Relaxed point defects in MgZn3Li4N4 (P-43m)

Each is one defect in a periodic cell, named by the atoms that it adds and removes. Nearby atoms may have rearranged, and its site needn't be the most stable one. Unless it was free, the lattice is the bulk crystal's, which may come from another functional.

One Li vacancy (Li63Mg16N64Zn48, charge -1), relaxed in r2SCAN:
191
Lattice="9.7692 9.7692 0 9.7692 0 -9.7692 0 9.7692 -9.7692" pbc="T T T"
Mg 14.65 14.652 -19.531
N 10.954 11.046 -18.263
N 13.439 13.426 -18.322
N 15.874 15.872 -18.323
N 18.357 18.335 -18.332
Zn 7.341 9.771 -17.107
Li 9.773 9.795 -17.092
Li 12.197 12.22 -17.092
Zn 12.22 14.649 -17.105
Li 14.658 14.643 -17.091
Zn 14.659 17.094 -17.097
Li 17.108 17.1 -17.097
N 10.983 8.556 -15.879
N 8.551 10.99 -15.858
N 13.44 10.984 -15.879
N 15.871 13.441 -15.866
N 10.985 13.451 -15.855
N 13.442 15.87 -15.866
N 18.322 15.87 -15.866
N 15.872 18.329 -15.866
Zn 7.328 7.326 -14.654
Li 9.768 7.329 -14.674
Zn 12.206 7.332 -14.661
Li 7.325 9.774 -14.663
Mg 9.773 9.77 -14.655
Li 12.21 9.769 -14.748
Mg 14.65 9.775 -14.654
Li 9.775 12.214 -14.652
Zn 12.219 12.207 -14.661
Li 14.658 12.218 -14.673
Li 12.203 14.654 -14.662
Li 17.093 14.654 -14.662
Li 14.658 17.098 -14.652
Mg 9.767 4.887 -14.649
Mg 4.879 9.769 -14.643
Mg 14.654 14.656 -14.649
Zn 12.22 17.102 -14.646
N 10.983 6.102 -13.436
N 8.551 8.558 -13.435
N 13.439 8.556 -13.439
N 6.107 10.991 -13.445
N 10.985 10.986 -13.44
N 15.874 10.984 -13.435
N 8.555 13.44 -13.436
N 13.44 13.439 -13.435
N 18.321 13.438 -13.435
N 10.986 15.86 -13.447
N 15.872 15.871 -13.436
N 13.438 18.326 -13.422
Zn 7.329 4.887 -12.216
Li 9.768 4.873 -12.21
Zn 12.206 4.88 -12.211
Zn 4.869 7.339 -12.204
Li 7.314 7.33 -12.211
Zn 9.764 7.325 -12.218
Li 12.208 7.328 -12.214
Zn 14.652 7.33 -12.213
Li 4.887 9.794 -12.211
Zn 7.318 9.771 -12.21
Li 9.767 9.768 -12.21
Zn 12.214 9.773 -12.235
Li 14.662 9.771 -12.21
Li 7.33 12.214 -12.211
Zn 9.769 12.21 -12.213
Li 12.214 12.217 -12.214
Zn 14.659 12.214 -12.217
Li 17.108 12.214 -12.21
Li 9.775 14.644 -12.207
Zn 12.22 14.664 -12.21
Li 14.658 14.664 -12.211
Li 12.197 17.094 -12.217
Zn 2.444 9.771 -12.044
N 10.984 3.659 -10.981
N 8.553 6.101 -10.978
N 13.441 6.097 -10.98
N 6.067 8.568 -10.971
N 10.979 8.556 -10.982
N 15.88 8.556 -10.982
N 3.703 11.044 -11.042
N 8.546 10.986 -10.983
N 13.446 10.985 -10.982
N 18.36 10.972 -10.969
N 10.984 13.445 -10.98
N 15.872 13.44 -10.978
N 6.105 13.45 -10.985
N 8.55 15.861 -10.986
N 13.44 15.884 -10.98
N 10.954 18.266 -11.042
Zn 7.341 2.435 -9.77
Li 9.773 2.449 -9.753
Li 12.211 4.799 -9.778
Mg 4.879 4.893 -9.767
Li 7.325 4.884 -9.773
Mg 9.773 4.882 -9.767
Li 4.888 7.33 -9.752
Zn 7.318 7.334 -9.77
Li 9.768 7.33 -9.779
Zn 12.214 7.308 -9.769
Li 14.662 7.33 -9.776
Zn 2.444 7.499 -9.77
Mg 0.184 9.77 -9.767
Mg 4.703 9.772 -9.767
Li 7.229 9.771 -9.777
Mg 9.746 9.771 -9.765
Li 12.209 9.769 -9.778
Mg 14.675 9.771 -9.765
Li 17.19 9.767 -9.778
Zn 2.444 12.042 -9.77
Li 4.889 12.217 -9.803
Zn 7.318 12.207 -9.768
Li 9.767 12.216 -9.776
Zn 12.214 12.231 -9.769
Li 14.662 12.216 -9.779
Li 7.325 14.654 -9.782
Mg 9.772 14.661 -9.763
Li 12.207 14.74 -9.777
Zn 7.341 17.103 -9.767
Li 9.773 17.097 -9.803
N 10.986 6.098 -8.552
N 8.545 8.554 -8.55
N 13.444 8.554 -8.55
N 6.068 10.975 -8.563
N 10.981 10.987 -8.551
N 15.88 10.987 -8.55
N 8.551 13.438 -8.554
N 13.439 13.443 -8.552
N 10.984 15.883 -8.552
N 8.549 3.679 -8.546
N 6.107 6.093 -8.546
N 3.702 8.496 -8.494
Zn 2.444 9.772 -7.501
Li 7.321 2.446 -7.327
Zn 9.757 2.467 -7.308
Li 4.882 4.874 -7.326
Zn 7.328 4.888 -7.331
Li 9.775 4.895 -7.326
Zn 0.015 7.34 -7.344
Li 2.455 7.325 -7.323
Zn 4.897 7.303 -7.307
Li 7.331 7.33 -7.327
Zn 9.77 7.33 -7.333
Li 12.214 7.328 -7.324
Li 4.888 9.744 -7.324
Zn 7.318 9.774 -7.337
Li 9.767 9.771 -7.325
Zn 12.214 9.772 -7.312
Li 14.662 9.767 -7.324
Zn 4.868 12.2 -7.343
Li 7.313 12.214 -7.327
Zn 9.764 12.214 -7.328
Li 12.208 12.217 -7.325
Zn 14.652 12.209 -7.333
Zn 7.328 14.657 -7.329
Li 9.768 14.665 -7.322
Zn 12.206 14.664 -7.336
N 6.098 3.672 -6.096
N 3.671 6.09 -6.086
N 8.557 6.1 -6.096
N 6.105 8.552 -6.088
N 10.984 8.558 -6.093
N 8.552 10.981 -6.097
N 13.441 10.984 -6.093
N 10.981 13.441 -6.097
Li 4.882 2.445 -4.904
Zn 7.328 2.443 -4.884
Li 2.445 4.884 -4.894
Mg 4.884 4.887 -4.88
Li 7.325 4.885 -4.893
Mg 9.767 4.887 -4.88
Li 4.882 7.333 -4.882
Zn 7.328 7.328 -4.885
Li 9.775 7.333 -4.903
Li 7.324 9.765 -4.893
Mg 9.772 9.773 -4.875
Zn 7.329 12.213 -4.884
Li 9.768 12.217 -4.882
Zn 12.206 12.207 -4.877
Li 12.208 9.769 -4.807
N 3.669 3.681 -3.677
N 6.1 6.101 -3.667
N 8.548 8.55 -3.675
N 10.985 10.985 -3.654
Zn 4.895 2.466 -2.47
Zn 9.758 7.305 -2.47
Zn 0.015 2.43 -2.434
Li 2.455 2.449 -2.447
Li 4.882 4.895 -2.437
Zn 7.328 4.887 -2.445
Li 7.321 7.33 -2.443
Li 9.772 9.745 -2.444
Zn 7.34 9.774 -2.44

One Li vacancy (Li31Mg8N32Zn24, charge -1), relaxed in HSE06:
95
Lattice="9.7692 0 0 0 9.7692 0 0 0 9.7692" pbc="T T T"
Mg 0.144 0.002 0.001
Mg 4.731 0.004 0.002
Zn 2.448 2.298 0.001
Zn 7.333 2.427 0.001
Li 0.005 2.451 0.021
Mg 0.001 4.89 0.004
Mg 4.875 4.89 0.004
Li 4.901 7.326 0.02
Zn 7.331 7.337 0.001
Zn 2.447 7.47 0
N 6.078 1.212 1.211
N 3.666 3.666 1.218
N 8.539 3.681 1.222
N 1.212 6.113 1.218
N 6.109 6.096 1.224
N 8.569 8.566 1.211
N 1.17 1.281 1.279
N 3.71 8.496 1.279
Zn 2.447 0.005 2.296
Li 0.001 0.026 2.449
Zn 7.331 0.003 2.427
Zn 4.864 2.424 2.421
Li 7.309 2.446 2.444
Li 2.421 2.451 2.446
Li 0.009 4.906 2.447
Zn 2.446 4.89 2.43
Li 4.893 4.855 2.446
Zn 7.331 4.888 2.441
Zn 0.017 7.346 2.421
Li 2.463 7.324 2.448
Li 7.344 7.326 2.445
Li 4.901 9.734 2.447
Zn 9.749 2.471 2.467
Zn 4.9 7.299 2.465
N 3.665 1.22 3.663
N 8.54 1.224 3.679
N 1.208 3.686 3.684
N 6.097 3.675 3.674
N 3.668 6.095 3.684
N 8.55 6.106 3.672
N 1.211 8.561 3.665
N 6.108 8.557 3.682
Mg 0.001 0.004 4.89
Mg 4.874 0.006 4.889
Li 0.009 2.447 4.9
Zn 2.446 2.431 4.886
Li 4.894 2.447 4.851
Zn 7.331 2.441 4.886
Li 2.44 4.877 4.876
Mg 4.881 4.891 4.889
Li 7.324 4.878 4.877
Mg 9.763 4.89 4.888
Li 0.009 7.329 4.85
Zn 2.446 7.335 4.888
Li 4.893 7.33 4.9
Zn 7.331 7.324 4.887
Li 2.44 9.762 4.877
Li 7.324 9.761 4.877
N 1.212 1.22 6.11
N 6.109 1.225 6.095
N 3.668 3.686 6.091
N 8.549 3.674 6.104
N 1.21 6.092 6.09
N 6.097 6.106 6.104
N 3.665 8.56 6.112
N 8.538 8.555 6.096
Li 4.897 0.023 7.325
Zn 7.328 0.002 7.337
Zn 0.016 2.424 7.341
Li 2.463 2.448 7.32
Li 7.344 2.445 7.325
Zn 4.899 2.467 7.297
Li 0.009 4.855 7.328
Zn 2.445 4.887 7.333
Li 4.893 4.902 7.329
Zn 7.33 4.888 7.323
Li 2.424 7.322 7.322
Zn 4.867 7.343 7.341
Li 7.313 7.325 7.325
Zn 9.755 7.3 7.297
Li 9.768 9.734 7.323
Zn 2.445 0.001 7.468
N 3.709 1.279 8.494
N 1.172 8.498 8.497
N 8.571 1.212 8.564
N 1.211 3.668 8.559
N 6.108 3.683 8.554
N 3.664 6.113 8.558
N 8.539 6.098 8.553
N 6.076 8.567 8.566
Li 4.905 2.447 9.729
Li 0.002 7.325 9.73
Li 2.44 4.878 9.762
Li 7.324 4.877 9.761
Li 7.324 9.763 9.761

One Li vacancy (Li31Mg8N32Zn24, atomic moments summing to 0.8 μB), relaxed in HSE06:
95
Lattice="9.7692 0 0 0 9.7692 0 0 0 9.7692" pbc="T T T"
Mg 0.155 0.001 0.003
Mg 4.733 0.002 0.002
Zn 2.449 2.296 0.002
Li -0.001 2.449 0.023
Zn 7.334 2.428 0.002
Mg 0.003 4.887 0.005
Mg 4.878 4.888 0.005
Li 4.898 7.327 0.021
Zn 7.331 7.337 0.002
Zn 2.448 7.463 0.001
N 6.079 1.213 1.212
N 3.664 3.664 1.219
N 8.539 3.68 1.224
N 1.215 6.115 1.219
N 6.111 6.099 1.226
N 8.57 8.565 1.211
N 1.175 1.28 1.279
N 3.707 8.495 1.28
Zn 2.447 0.004 2.299
Zn 7.332 0.004 2.427
Li 9.766 0.031 2.445
Zn 4.864 2.422 2.421
Li 7.307 2.447 2.444
Li 2.419 2.452 2.446
Li 0.004 4.908 2.444
Zn 2.448 4.887 2.431
Li 4.89 4.856 2.443
Zn 7.332 4.887 2.442
Zn 0.018 7.346 2.422
Li 2.46 7.325 2.446
Li 7.343 7.328 2.444
Li 4.898 9.736 2.444
Zn 9.75 2.47 2.468
Zn 4.902 7.297 2.467
N 3.665 1.219 3.663
N 8.541 1.224 3.68
N 1.212 3.685 3.682
N 6.099 3.673 3.671
N 3.668 6.095 3.682
N 8.551 6.106 3.671
N 1.214 8.558 3.662
N 6.109 8.554 3.678
Li 4.891 2.447 4.849
Li 0.005 7.33 4.85
Mg 0.004 0.002 4.89
Mg 4.877 0.004 4.89
Li 0.005 2.448 4.9
Zn 2.448 2.431 4.887
Zn 7.332 2.44 4.887
Li 2.438 4.881 4.875
Mg 4.886 4.888 4.89
Li 7.323 4.88 4.875
Mg 9.767 4.887 4.89
Zn 2.447 7.335 4.889
Li 4.89 7.331 4.901
Zn 7.332 7.323 4.889
Li 2.44 9.766 4.876
Li 7.324 9.765 4.875
N 1.215 1.221 6.113
N 6.111 1.226 6.096
N 3.666 3.685 6.093
N 8.549 3.671 6.107
N 1.213 6.094 6.092
N 6.1 6.107 6.106
N 3.664 8.558 6.113
N 8.538 8.553 6.098
Li 4.894 0.028 7.323
Zn 7.329 0.003 7.338
Zn 0.017 2.422 7.345
Li 2.461 2.45 7.319
Li 7.341 2.446 7.325
Zn 4.901 2.467 7.298
Li 0.004 4.858 7.326
Zn 2.447 4.888 7.334
Li 4.889 4.907 7.326
Zn 7.33 4.888 7.325
Li 2.422 7.324 7.32
Zn 4.867 7.344 7.344
Li 7.31 7.328 7.326
Zn 9.752 7.299 7.298
Li 9.764 9.737 7.322
Zn 2.446 0.001 7.472
N 3.709 1.28 8.493
N 1.174 8.494 8.492
N 8.571 1.211 8.564
N 1.214 3.665 8.555
N 6.109 3.682 8.551
N 3.664 6.113 8.558
N 8.54 6.097 8.553
N 6.077 8.566 8.564
Li 4.901 2.449 9.728
Li 9.765 7.326 9.728
Li 2.439 4.88 9.761
Li 7.323 4.88 9.76
Li 7.323 9.766 9.76
